Relaxed structures from a DFT study of interstitial H in amorphous InGaZnO4 of low density (4.75 g/cm³)

They can include metastable forms and reference structures, such as a clean host or a free molecule. Learned potentials proposed many of the starting structures, and made any amorphous part.

A periodic cell (Ga24HIn24O96Zn24, charge +1), relaxed in r2SCAN:
169
Lattice="13.7735 0 0 0 13.7735 0 0 0 13.7735" pbc="T T T"
O 8.642 8.643 0.049
O 0.918 12.265 0.13
Ga 13.152 1.553 0.193
O 3.483 9.728 0.15
O 11.966 0.156 0.275
O 2.53 7.021 0.331
O 5.713 7.775 0.403
H 8.219 9.462 0.417
O 8.614 2.175 0.466
O 5.378 2.767 0.616
O 9.853 5.436 0.609
Ga 1.886 10.775 0.629
Ga 2.584 5.186 0.686
In 10.797 8.975 0.767
Zn 12.613 12.164 0.781
Zn 4.778 0.964 0.868
Ga 7.423 7.083 0.876
O 6.954 10.723 0.87
O 3.041 0.237 1.003
Zn 7.075 12.635 0.956
O 12.352 4.868 1.344
O 7.209 5.294 1.508
In 4.032 7.707 1.606
O 8.786 13.322 1.741
O 13.364 2.098 1.925
O 4.047 5.36 1.903
Zn 5.558 4.113 1.997
O 1.506 4.61 2.136
Ga 10.891 5.741 2.115
O 6.109 0.255 2.172
Ga 13.593 3.906 2.322
O 11.051 7.533 2.323
O 10.007 10.075 2.33
O 2.368 11.342 2.311
In 7.999 1.37 2.384
O 7.604 8.007 2.58
O 11.943 12.538 2.591
Zn 7.047 9.962 2.665
O 5.008 9.578 2.88
In 9.974 12.035 2.938
In 2.392 13.574 2.888
Zn 12.725 0.455 2.981
O 7.032 3.087 3.098
Zn 8.09 4.742 3.247
Ga 3.786 10.896 3.338
O 10.003 4.858 3.489
O 3.201 7.507 3.463
Zn 10.017 8.567 3.502
O 3.726 1.415 3.653
In 2.662 5.487 3.668
O 0.646 0.005 3.825
Ga 5.247 0.353 3.813
O 13.004 4.188 4.021
O 7.959 10.996 4.03
O 4.136 12.616 3.973
O 9.431 2.013 4.233
Ga 7.532 7.482 4.382
In 11.138 3.44 4.531
O 6.952 5.796 4.478
O 4 4.149 4.611
O 12.078 1.293 4.734
O 6.794 0.55 4.758
In 4.428 8.572 4.753
Zn 7.596 2.386 4.941
O 9.726 12.888 4.886
Zn 7.754 12.71 5.036
Ga 3.249 2.522 5.083
O 9.092 8.201 5.052
O 3.358 10.298 5.07
Ga 10.401 0.726 5.274
O 1.448 2.608 5.45
O 1.477 5.771 5.365
O 6.485 8.649 5.542
In 0.341 0.814 5.71
In 5.522 4.937 5.781
In 8.247 9.96 5.891
Zn 3.207 11.975 5.933
In 0.202 4.253 5.961
O 4.452 6.99 6.06
O 6.756 3.352 6.232
O 11.918 3.817 6.445
O 1.917 13.36 6.406
O 4.07 1.699 6.501
Zn 2.709 6.402 6.65
O 7.382 11.764 6.723
O 10.236 1.45 6.998
Zn 5.776 2.114 7.283
O 4.308 12.729 7.387
Ga 3.147 0.437 7.488
In 5.886 7.726 7.457
O 13.317 1.502 7.555
O 3.545 4.828 7.647
O 9.357 9.87 7.645
Ga 11.71 2.432 7.654
O 6.08 5.567 7.688
O 6.858 0.602 7.777
Ga 6.083 12.72 7.753
Zn 8.703 0.898 8.001
O 0.655 4.266 8.145
O 2.19 7.133 8.393
O 7.715 7.495 8.371
Zn 0.878 2.238 8.798
O 4.975 8.945 8.836
In 8.574 11.41 8.757
Ga 2.127 5.201 8.892
Ga 7.435 5.765 8.945
O 2.473 1.189 8.992
O 5.634 2.968 9.038
Ga 4.849 4.633 9.045
Zn 9.111 8.549 9.07
O 9.487 13.163 9.094
O 12.627 6.816 9.215
O 6.565 11.832 9.264
O 11.486 3.167 9.357
O 8.902 4.99 9.537
Zn 3.446 8.156 9.627
In 0.577 7.858 9.719
In 13.07 4.795 9.81
O 8.393 1.802 9.875
Ga 6.527 1.951 10.237
Zn 9.662 3.343 10.171
O 3.319 4.445 10.155
O 6.014 5.675 10.187
In 6.101 10.069 10.203
O 8.287 9.969 10.312
O 5.428 0.473 10.535
O 1.181 5.87 10.516
Ga 9.339 0.3 10.644
Zn 3.488 1.075 10.584
O 0.242 2.889 10.572
O 2.027 9.064 10.585
O 9.593 7.6 10.791
O 12.996 9.049 10.934
Zn 12.334 2.097 10.99
In 11.647 7.424 11.039
O 10.933 0.908 11.245
Zn 8.996 5.792 11.328
O 3.672 7.143 11.403
O 11.964 5.41 11.466
Ga 2.803 5.437 11.625
O 6.342 8.644 11.767
Zn 8.351 8.72 11.836
O 5.306 11.185 11.807
O 6.56 2.801 11.933
Ga 5.038 12.989 11.868
O 3.189 13.263 11.892
In 5.664 6.607 12.04
O 3.461 2.288 12.067
Zn 1.58 2.829 12.05
O 9.547 4.018 12.065
O 8.642 0.066 12.319
In 2.391 8.445 12.545
Ga 4.869 3.251 12.676
Ga 12.995 9.459 12.724
O 4.432 5.029 12.764
O 7.622 6.189 12.807
O 1.791 4.554 12.94
O 0.857 1.253 12.958
Zn 7.237 1.265 12.955
O 11.964 2.619 13.009
O 11.849 7.963 13.098
In 11.406 4.602 13.217
In 10.278 1.032 13.294
Ga 2.032 13.633 13.265
In 5.546 9.86 13.4
O 5.945 13.622 13.37
O 0.861 9.455 13.569
In 8.214 4.233 13.698
O 11.943 10.594 13.706

A periodic cell (Ga24HIn24O96Zn24, charge +1), relaxed in HSE06:
169
Lattice="13.7735 0 0 0 13.7735 0 0 0 13.7735" pbc="T T T"
O 8.649 8.665 0.054
O 3.474 9.748 0.124
O 0.919 12.257 0.111
O 11.95 0.167 0.235
Ga 13.141 1.554 0.195
O 2.522 7.034 0.342
O 5.699 7.782 0.407
H 8.207 9.473 0.411
O 8.621 2.182 0.454
O 5.362 2.759 0.59
O 9.884 5.422 0.616
Ga 1.876 10.772 0.625
Ga 2.533 5.206 0.713
Zn 4.764 0.955 0.846
In 10.796 8.988 0.785
Zn 12.597 12.177 0.756
Ga 7.403 7.092 0.869
O 6.93 10.712 0.865
O 3.02 0.243 1.014
Zn 7.065 12.623 0.952
O 12.368 4.874 1.346
O 7.221 5.293 1.492
In 4.036 7.668 1.608
O 8.759 13.311 1.781
O 13.355 2.101 1.922
Zn 5.565 4.121 1.938
O 4.025 5.347 1.894
Ga 10.913 5.745 2.122
O 6.087 0.256 2.156
O 1.485 4.628 2.163
Ga 13.58 3.9 2.34
O 11.071 7.535 2.324
O 2.35 11.338 2.307
In 7.971 1.36 2.352
O 10.088 10.09 2.378
O 7.576 8.002 2.57
O 11.947 12.573 2.568
Zn 7.02 9.957 2.668
O 4.983 9.584 2.897
In 10 12.053 2.941
In 2.4 13.576 2.897
Zn 12.75 0.465 3.017
O 7.067 3.078 3.072
Zn 8.105 4.743 3.239
Ga 3.755 10.891 3.345
O 10.022 4.867 3.49
O 3.231 7.481 3.465
Zn 10.116 8.585 3.554
O 3.727 1.409 3.681
In 2.655 5.484 3.686
O 0.676 0.021 3.849
Ga 5.24 0.34 3.803
O 12.995 4.169 4.038
O 7.957 10.976 4.032
O 4.121 12.61 3.961
O 9.469 2.038 4.279
Ga 7.549 7.489 4.368
O 6.974 5.802 4.472
In 11.13 3.456 4.559
O 3.979 4.158 4.642
O 6.802 0.534 4.719
O 12.101 1.277 4.771
In 4.429 8.575 4.751
Zn 7.602 2.366 4.922
O 9.74 12.901 4.875
O 9.1 8.209 5.043
Zn 7.77 12.698 5.025
Ga 3.246 2.519 5.106
O 3.337 10.283 5.072
Ga 10.421 0.73 5.295
O 1.468 5.768 5.372
O 1.444 2.605 5.476
O 6.49 8.637 5.536
In 0.345 0.81 5.735
In 5.542 4.944 5.75
In 8.239 9.955 5.881
In 0.204 4.252 5.974
Zn 3.17 11.941 5.967
O 4.449 7.008 6.06
O 6.725 3.335 6.189
O 1.893 13.336 6.439
O 4.048 1.691 6.526
O 11.925 3.815 6.456
Zn 2.704 6.416 6.656
O 7.38 11.756 6.712
O 10.25 1.43 7.025
Zn 5.773 2.11 7.277
O 4.305 12.715 7.385
Ga 3.137 0.415 7.499
In 5.886 7.718 7.45
O 13.318 1.502 7.571
O 9.35 9.872 7.626
Ga 11.715 2.432 7.666
O 3.53 4.859 7.667
O 6.076 5.561 7.657
Ga 6.082 12.707 7.741
O 6.856 0.588 7.757
Zn 8.705 0.873 8.017
O 0.653 4.281 8.158
O 7.728 7.473 8.318
O 2.167 7.153 8.397
In 8.568 11.391 8.746
Zn 0.881 2.24 8.812
Ga 2.12 5.222 8.907
Ga 7.432 5.755 8.905
O 4.995 8.918 8.85
O 2.463 1.165 9
O 5.643 2.979 9.028
Ga 4.843 4.638 9.035
Zn 9.107 8.533 9.045
O 9.471 13.131 9.113
O 12.629 6.819 9.236
O 6.564 11.8 9.238
O 11.491 3.184 9.36
O 8.877 4.976 9.532
Zn 3.431 8.171 9.627
In 0.569 7.862 9.729
In 13.081 4.808 9.822
O 8.384 1.782 9.878
O 6.012 5.709 10.145
Ga 6.515 1.94 10.222
Zn 9.652 3.337 10.166
O 3.325 4.47 10.157
In 6.104 10.061 10.206
O 8.278 9.949 10.287
O 5.426 0.457 10.525
O 1.19 5.885 10.526
Ga 9.337 0.285 10.647
Zn 3.482 1.05 10.59
O 0.245 2.905 10.58
O 2.012 9.06 10.598
O 9.603 7.597 10.781
O 12.986 9.043 10.943
Zn 12.334 2.112 10.982
In 11.648 7.425 11.051
O 10.918 0.936 11.226
Zn 8.989 5.793 11.312
O 3.677 7.165 11.422
O 11.996 5.424 11.488
Ga 2.833 5.451 11.634
O 6.35 8.649 11.777
Zn 8.366 8.724 11.834
O 5.314 11.179 11.799
O 6.548 2.778 11.909
Ga 5.04 12.979 11.864
O 3.195 13.26 11.914
O 3.46 2.296 12.045
In 5.68 6.613 12.006
Zn 1.583 2.837 12.063
O 9.556 4.035 12.065
O 8.66 0.067 12.326
In 2.387 8.455 12.551
Ga 4.87 3.253 12.651
O 4.478 5.036 12.722
Ga 12.985 9.459 12.729
O 7.623 6.199 12.81
Zn 7.241 1.266 12.938
O 1.825 4.565 12.945
O 0.856 1.261 12.976
O 11.96 2.629 13.013
O 11.826 7.981 13.104
In 11.428 4.611 13.221
In 10.283 1.063 13.265
Ga 2.021 13.632 13.272
In 5.53 9.856 13.393
O 5.95 13.618 13.357
O 0.851 9.449 13.57
In 8.255 4.251 13.705
O 11.929 10.594 13.702

A periodic cell (Ga24HIn24O96Zn24, charge -1), relaxed in r2SCAN:
169
Lattice="13.7735 0 0 0 13.7735 0 0 0 13.7735" pbc="T T T"
O 0.884 12.279 0.076
Ga 13.147 1.52 0.182
O 11.951 0.131 0.276
O 8.625 2.172 0.447
O 2.659 7.045 0.372
O 5.763 7.741 0.402
O 5.431 2.795 0.592
O 9.909 5.403 0.582
Ga 1.884 10.807 0.583
Ga 2.676 5.199 0.679
In 10.637 8.919 0.673
Ga 7.568 7.137 0.765
Zn 12.572 12.118 0.76
Zn 4.753 1.02 0.871
O 6.86 10.847 0.927
O 3.011 0.298 0.996
Zn 7.014 12.703 1.009
O 12.426 4.858 1.299
O 7.291 5.339 1.499
In 4.159 7.63 1.744
O 8.787 13.347 1.776
O 13.366 2.075 1.91
O 4.106 5.337 1.949
Zn 5.655 4.16 1.962
O 1.574 4.565 2.119
Ga 10.972 5.754 2.062
O 6.096 0.339 2.181
Ga 13.649 3.888 2.291
O 11.112 7.546 2.283
Zn 7.772 9.959 2.33
O 9.865 10.057 2.276
O 2.286 11.406 2.283
In 8.015 1.404 2.38
O 7.887 7.969 2.487
O 11.939 12.508 2.59
O 4.787 9.534 2.718
In 2.391 13.579 2.883
Zn 12.725 0.429 2.979
In 9.973 12.025 2.974
O 7.094 3.136 3.088
Zn 8.174 4.816 3.243
Ga 3.708 10.868 3.278
O 10.103 4.851 3.43
Zn 9.89 8.369 3.423
O 3.009 7.487 3.474
H 5.683 7.36 3.573
O 3.722 1.417 3.676
In 2.648 5.474 3.696
O 0.644 0.01 3.829
Ga 5.238 0.34 3.825
O 4.12 12.601 3.933
O 13.065 4.154 4
O 8.054 11.05 3.994
O 9.449 2.038 4.243
Ga 7.252 7.524 4.244
In 11.184 3.439 4.493
O 12.092 1.295 4.73
O 4.006 4.162 4.67
O 7.232 5.74 4.663
In 4.419 8.529 4.656
O 6.785 0.557 4.775
Zn 7.603 2.414 4.927
O 9.763 12.913 4.914
O 8.895 8.2 4.962
O 3.335 10.278 5.031
Zn 7.78 12.725 5.007
Ga 3.265 2.531 5.108
Ga 10.409 0.755 5.283
O 1.46 5.749 5.405
O 1.461 2.589 5.481
In 0.35 0.803 5.717
In 5.614 4.974 5.735
O 6.398 8.768 5.653
In 8.198 9.946 5.85
Zn 3.216 11.94 5.899
In 0.21 4.232 5.972
O 4.447 6.969 6.047
O 6.735 3.316 6.242
O 11.925 3.803 6.429
O 1.9 13.315 6.413
O 4.05 1.659 6.514
Zn 2.73 6.384 6.659
O 7.408 11.797 6.701
O 10.232 1.449 7.014
Zn 5.751 2.093 7.28
O 4.305 12.7 7.363
Ga 3.131 0.393 7.493
In 5.839 7.758 7.453
O 13.311 1.488 7.563
O 9.32 9.828 7.625
Ga 11.709 2.431 7.652
O 3.47 4.794 7.68
O 6.014 5.553 7.705
Ga 6.083 12.694 7.732
O 6.832 0.592 7.826
Zn 8.687 0.871 7.987
O 0.621 4.244 8.161
O 2.162 7.127 8.406
O 7.607 7.505 8.478
In 8.56 11.372 8.739
Zn 0.881 2.232 8.811
Ga 2.087 5.202 8.911
O 4.931 8.955 8.865
O 2.456 1.145 9.002
O 5.568 2.928 9.039
Ga 4.79 4.602 9.045
Ga 7.345 5.759 8.981
Zn 9.081 8.522 9.063
O 9.468 13.135 9.084
O 12.616 6.825 9.21
O 6.549 11.776 9.226
O 11.468 3.161 9.351
O 8.833 4.966 9.513
Zn 3.421 8.15 9.647
In 13.046 4.795 9.795
In 0.56 7.862 9.752
O 8.387 1.784 9.858
Ga 6.508 1.909 10.202
Zn 9.63 3.344 10.153
O 3.262 4.407 10.183
O 5.928 5.622 10.217
In 6.1 10.04 10.232
O 8.294 9.962 10.327
O 5.415 0.435 10.528
O 1.144 5.864 10.527
Ga 9.335 0.286 10.627
Zn 3.489 1.06 10.594
O 0.23 2.882 10.578
O 2.009 9.057 10.618
O 9.591 7.573 10.742
Zn 12.322 2.082 10.977
In 11.626 7.424 11.045
O 12.975 9.053 10.957
O 10.947 0.858 11.227
Zn 8.965 5.784 11.299
O 11.966 5.402 11.446
O 3.641 7.121 11.407
Ga 2.765 5.437 11.632
O 6.324 8.622 11.775
O 5.398 11.193 11.845
O 6.54 2.779 11.883
Zn 8.375 8.75 11.873
Ga 5.045 12.969 11.89
O 3.191 13.248 11.896
O 9.571 3.993 12.039
O 3.455 2.275 12.084
Zn 1.579 2.851 12.062
In 5.634 6.605 12.072
O 8.631 0.076 12.301
In 2.429 8.462 12.589
Ga 4.877 3.254 12.654
O 7.579 6.047 12.724
O 4.384 5.016 12.808
Ga 12.986 9.403 12.774
O 0.847 1.255 12.933
Zn 7.229 1.282 12.944
O 11.956 2.584 12.998
O 1.769 4.576 12.971
O 11.872 7.901 13.111
In 11.431 4.578 13.187
In 10.272 1.019 13.277
Ga 2.025 13.639 13.255
O 5.913 13.681 13.379
In 5.585 9.842 13.47
O 0.851 9.435 13.603
In 8.243 4.23 13.691
O 8.718 8.422 13.712
O 11.891 10.543 13.711
O 3.466 9.896 13.768

A periodic cell (Ga24HIn24O96Zn24, charge -1), relaxed in HSE06:
169
Lattice="13.7735 0 0 0 13.7735 0 0 0 13.7735" pbc="T T T"
O 0.882 12.27 0.057
Ga 13.135 1.521 0.195
O 11.932 0.143 0.257
O 8.628 2.181 0.43
O 2.654 7.065 0.383
O 5.756 7.75 0.408
O 5.409 2.791 0.573
O 9.933 5.386 0.589
Ga 1.873 10.804 0.576
Ga 2.609 5.233 0.72
In 10.64 8.921 0.671
Zn 12.537 12.124 0.745
Zn 4.735 1.014 0.847
Ga 7.557 7.155 0.764
O 6.832 10.833 0.932
O 2.99 0.296 1.006
Zn 6.993 12.689 1.005
O 12.431 4.863 1.308
O 7.298 5.342 1.477
In 4.163 7.607 1.753
O 8.749 13.341 1.816
O 13.351 2.076 1.918
Zn 5.653 4.178 1.901
O 4.076 5.329 1.937
Ga 10.983 5.761 2.07
O 6.063 0.334 2.165
O 1.536 4.589 2.151
In 7.969 1.394 2.337
Ga 13.623 3.881 2.318
O 11.112 7.553 2.276
Zn 7.788 9.966 2.323
O 9.877 10.073 2.267
O 2.262 11.399 2.28
O 7.883 7.974 2.489
O 11.921 12.524 2.578
O 4.738 9.521 2.719
In 2.392 13.572 2.889
Zn 12.734 0.423 3.02
In 9.973 12.035 2.987
O 7.128 3.127 3.059
Zn 8.181 4.819 3.231
Ga 3.667 10.854 3.286
O 10.112 4.871 3.438
Zn 9.907 8.398 3.426
O 3.02 7.46 3.481
H 5.676 7.369 3.569
O 3.714 1.4 3.704
In 2.629 5.47 3.719
O 0.665 0.013 3.848
Ga 5.226 0.322 3.815
O 4.102 12.587 3.923
O 13.046 4.138 4.025
O 8.084 11.04 4.004
Ga 7.265 7.53 4.247
O 9.489 2.076 4.305
In 11.164 3.466 4.533
O 7.211 5.744 4.633
In 4.42 8.523 4.65
O 6.788 0.542 4.732
O 3.977 4.166 4.689
O 12.117 1.276 4.77
Zn 7.605 2.399 4.903
O 9.772 12.937 4.91
O 8.905 8.204 4.959
O 3.323 10.259 5.037
Zn 7.796 12.72 5.014
Ga 3.258 2.523 5.127
Ga 10.431 0.765 5.31
O 1.444 5.743 5.42
O 1.452 2.583 5.501
O 6.407 8.762 5.649
In 0.352 0.795 5.737
In 5.607 4.979 5.71
In 8.201 9.938 5.849
Zn 3.19 11.909 5.929
In 0.209 4.225 5.992
O 4.44 6.991 6.054
O 6.69 3.303 6.187
O 1.882 13.294 6.44
O 4.027 1.655 6.539
O 11.93 3.803 6.45
Zn 2.718 6.404 6.667
O 7.402 11.784 6.695
O 10.251 1.43 7.05
Zn 5.75 2.091 7.272
In 5.843 7.757 7.445
O 4.305 12.689 7.364
Ga 3.123 0.373 7.502
O 13.317 1.487 7.578
O 9.328 9.84 7.61
Ga 11.719 2.428 7.67
O 3.471 4.827 7.693
O 6.022 5.552 7.667
Ga 6.084 12.683 7.727
O 6.835 0.58 7.802
Zn 8.693 0.849 8.009
O 0.631 4.252 8.178
O 2.148 7.145 8.414
O 7.64 7.487 8.402
In 8.558 11.356 8.734
Zn 0.886 2.228 8.826
Ga 2.094 5.218 8.925
Ga 7.36 5.755 8.928
O 4.959 8.931 8.882
O 2.451 1.121 9.01
O 5.594 2.947 9.027
Ga 4.802 4.615 9.032
Zn 9.088 8.511 9.039
O 9.459 13.105 9.105
O 12.628 6.817 9.23
O 6.554 11.753 9.21
O 11.482 3.171 9.362
O 8.822 4.952 9.499
Zn 3.414 8.165 9.647
In 13.071 4.801 9.813
In 0.561 7.86 9.761
O 8.385 1.764 9.867
Zn 9.628 3.339 10.146
Ga 6.503 1.904 10.19
O 3.285 4.434 10.18
O 5.944 5.669 10.166
In 6.107 10.039 10.238
O 8.288 9.942 10.304
O 5.415 0.427 10.522
O 1.166 5.873 10.537
Ga 9.342 0.27 10.634
Zn 3.485 1.04 10.601
O 0.24 2.891 10.591
O 1.999 9.053 10.627
O 9.609 7.568 10.729
Zn 12.327 2.093 10.979
O 12.969 9.044 10.955
In 11.633 7.417 11.051
O 10.944 0.873 11.218
Zn 8.959 5.781 11.277
O 3.654 7.146 11.424
O 12.008 5.41 11.47
Ga 2.812 5.448 11.642
O 6.333 8.63 11.785
O 5.404 11.189 11.84
O 6.534 2.761 11.866
Zn 8.386 8.738 11.866
Ga 5.045 12.963 11.886
O 3.194 13.249 11.915
O 9.585 4.008 12.035
In 5.658 6.611 12.036
O 3.456 2.285 12.066
Zn 1.583 2.858 12.083
O 8.654 0.073 12.311
Ga 4.88 3.257 12.633
In 2.43 8.472 12.592
O 7.588 6.051 12.714
O 4.444 5.026 12.751
Ga 12.982 9.404 12.767
Zn 7.236 1.277 12.923
O 0.843 1.265 12.96
O 11.953 2.592 13.008
O 1.813 4.589 12.978
O 11.864 7.912 13.105
In 11.449 4.585 13.192
In 10.279 1.048 13.254
Ga 2.012 13.636 13.261
O 5.918 13.678 13.367
In 5.569 9.839 13.466
O 0.846 9.43 13.595
In 8.276 4.25 13.686
O 8.728 8.42 13.713
O 3.457 9.918 13.739
O 11.88 10.538 13.698

A periodic cell (Ga24HIn24O96Zn24, charge +1), relaxed in r2SCAN:
169
Lattice="13.7735 0 0 0 13.7735 0 0 0 13.7735" pbc="T T T"
O 8.714 8.43 0.02
O 0.914 12.243 0.121
Ga 13.165 1.52 0.211
O 3.528 9.736 0.165
O 11.954 0.136 0.326
O 2.567 7.017 0.333
O 8.619 2.213 0.473
O 5.768 7.796 0.456
In 10.73 8.789 0.539
O 5.422 2.811 0.61
O 9.912 5.45 0.585
Ga 1.914 10.774 0.619
Ga 2.621 5.178 0.667
Ga 7.536 7.174 0.833
Zn 12.509 12.089 0.755
Zn 4.733 1.036 0.858
O 3.018 0.26 1
O 6.873 10.833 1.013
Zn 6.989 12.717 0.997
O 12.392 4.894 1.345
O 7.284 5.396 1.516
H 8.92 10.222 1.506
In 4.065 7.687 1.62
O 8.738 13.385 1.767
O 13.368 2.077 1.94
O 4.072 5.37 1.907
Zn 5.62 4.185 1.968
O 9.77 10.181 1.993
O 1.537 4.585 2.119
Ga 10.928 5.775 2.099
O 6.061 0.344 2.175
Ga 13.616 3.892 2.312
O 10.99 7.601 2.265
O 2.365 11.357 2.308
In 7.954 1.438 2.377
O 11.865 12.456 2.599
O 7.67 8.089 2.654
Zn 6.919 10.011 2.76
O 4.977 9.578 2.947
In 2.377 13.58 2.884
Zn 12.694 0.388 2.977
In 9.882 12.122 2.988
O 7.056 3.174 3.103
Zn 8.123 4.829 3.251
Zn 9.698 8.526 3.254
Ga 3.755 10.909 3.363
O 10.04 4.921 3.488
O 3.205 7.499 3.47
O 3.693 1.42 3.657
In 2.663 5.48 3.658
Ga 5.225 0.38 3.827
O 0.619 13.731 3.82
O 13.026 4.189 4.011
O 8.039 11.039 4.019
O 4.137 12.624 3.987
O 9.45 2.066 4.249
In 11.153 3.471 4.517
O 6.952 5.83 4.506
Ga 7.498 7.524 4.462
O 3.991 4.153 4.624
O 6.8 0.593 4.732
O 12.08 1.281 4.717
In 4.378 8.58 4.798
Zn 7.622 2.435 4.939
O 9.708 12.936 4.942
O 9.099 8.28 5.011
Ga 3.24 2.528 5.092
O 3.306 10.309 5.087
Zn 7.737 12.756 5.093
Ga 10.402 0.773 5.297
O 1.44 2.6 5.444
O 1.482 5.768 5.359
O 6.468 8.703 5.583
In 0.332 0.808 5.697
In 5.516 4.939 5.787
In 8.281 9.991 5.922
In 0.209 4.252 5.959
Zn 3.192 11.982 5.954
O 4.455 6.997 6.084
O 6.752 3.356 6.235
O 11.928 3.814 6.439
O 1.914 13.373 6.411
O 4.077 1.687 6.49
Zn 2.711 6.386 6.649
O 7.362 11.755 6.721
O 10.236 1.464 7.022
Zn 5.788 2.094 7.27
O 4.306 12.725 7.403
Ga 3.152 0.441 7.494
O 13.319 1.495 7.548
In 5.891 7.733 7.484
O 3.554 4.809 7.639
Ga 11.72 2.435 7.657
O 6.087 5.571 7.682
O 9.358 9.876 7.691
O 6.868 0.579 7.767
Ga 6.08 12.701 7.78
Zn 8.71 0.884 8.021
O 0.674 4.248 8.135
O 2.213 7.123 8.392
O 7.729 7.487 8.371
Zn 0.882 2.218 8.796
In 8.588 11.396 8.829
Ga 2.142 5.186 8.889
Ga 7.438 5.755 8.943
O 4.987 8.958 8.857
O 2.485 1.188 9.001
O 5.638 2.951 9.022
Ga 4.856 4.617 9.038
Zn 9.11 8.538 9.11
O 9.494 13.157 9.124
O 12.669 6.799 9.177
O 6.573 11.807 9.281
O 11.503 3.155 9.359
O 8.908 4.975 9.523
Zn 3.464 8.146 9.63
In 0.603 7.856 9.715
In 13.093 4.776 9.787
O 8.401 1.797 9.877
Ga 6.528 1.936 10.226
Zn 9.68 3.342 10.178
O 3.327 4.423 10.155
O 6.002 5.67 10.169
In 6.111 10.055 10.252
O 8.294 9.949 10.372
O 5.431 0.453 10.522
O 1.193 5.858 10.506
Zn 3.496 1.066 10.597
O 0.26 2.875 10.572
O 2.05 9.059 10.592
Ga 9.355 0.312 10.666
O 9.623 7.586 10.79
O 13.002 9.053 10.895
Zn 12.354 2.09 10.998
In 11.676 7.392 10.984
O 10.96 0.896 11.264
Zn 8.998 5.779 11.314
O 11.973 5.371 11.422
O 3.683 7.123 11.392
Ga 2.795 5.426 11.616
O 6.338 8.623 11.795
O 6.554 2.802 11.902
Zn 8.372 8.703 11.914
O 5.371 11.197 11.864
Ga 5.051 12.992 11.884
O 3.197 13.247 11.895
In 5.668 6.586 12.036
O 3.474 2.271 12.093
Zn 1.589 2.815 12.061
O 9.586 3.999 12.067
O 8.655 0.098 12.342
In 2.458 8.451 12.551
Ga 4.885 3.26 12.664
O 7.595 6.087 12.732
Ga 13.056 9.4 12.702
O 4.411 5.028 12.781
O 0.848 1.229 12.945
O 1.786 4.548 12.939
Zn 7.247 1.303 12.957
O 11.983 2.604 13.039
O 12.015 7.827 13.05
In 11.454 4.607 13.202
In 10.291 1.073 13.306
Ga 2.025 13.61 13.259
O 5.924 13.692 13.374
In 5.635 9.86 13.457
O 0.906 9.445 13.556
In 8.25 4.268 13.702
O 11.928 10.474 13.689
